Relaxed structures from a DFT study of rutile TiO2; (101) film strained 50% of the way to the lattice of WO2

They can include metastable forms, forms that only their symmetry keeps from distorting, and reference structures, such as a clean host or a free molecule. Many lattices were held, and may come from another functional. Learned potentials proposed many of the starting structures, and made any amorphous part.

A crystal, started in the rutile structure (16 O and 8 Ti atoms), relaxed in r2SCAN+rVV10 while clamped as a (101) film:
24
Lattice="4.6072 4.7357 0.0709 4.6072 -4.7355 0.0709 -4.3505 -0.0003 -5.935" pbc="T T T"
O -1.162 -1.464 -5.865
Ti 0.332 0.067 -5.86
O 3.447 -1.464 -5.799
Ti 4.729 -0.051 -5.794
Ti 2.52 -2.467 -4.354
O 1.078 -0.885 -4.367
O -0.754 0.908 -4.422
O 3.85 0.898 -4.355
Ti 2.412 2.483 -4.36
O 1.082 3.849 -4.372
O 1.485 -3.259 -2.921
O 3.32 -1.465 -2.868
Ti 0.13 -0.1 -2.928
Ti 4.673 0.12 -2.853
O 1.48 1.486 -2.922
O 3.322 3.276 -2.87
O 3.721 -3.828 -1.415
Ti 2.449 -2.331 -1.428
O 0.951 -0.89 -1.433
O 5.558 -0.886 -1.365
O 3.725 0.908 -1.419
Ti 2.227 2.349 -1.429
O 5.963 -3.25 0.082
O 5.964 1.477 0.088

A crystal, started in the rutile structure (16 O and 8 Ti atoms), relaxed in LDA while clamped as a (101) film:
24
Lattice="4.572 4.7056 0.0614 4.572 -4.7055 0.0614 -4.3049 -0.0002 -5.8583" pbc="T T T"
O -1.135 -1.451 -5.79
Ti 0.316 0.055 -5.792
O 3.434 -1.455 -5.737
Ti 4.731 -0.04 -5.735
O -0.74 0.902 -4.37
Ti 2.499 -2.426 -4.309
O 1.083 -0.885 -4.317
O 3.826 0.898 -4.317
Ti 2.413 2.442 -4.314
O 1.084 3.825 -4.317
O 1.476 -3.236 -2.89
Ti 0.127 -0.08 -2.895
O 1.474 1.471 -2.899
O 3.303 -1.451 -2.84
Ti 4.65 0.099 -2.83
O 3.306 3.253 -2.834
O 3.696 -3.802 -1.414
Ti 2.414 -2.323 -1.415
O 0.952 -0.884 -1.411
O 5.519 -0.883 -1.36
O 3.693 0.902 -1.41
Ti 2.233 2.342 -1.416
O 5.911 -3.233 0.067
O 5.917 1.468 0.069
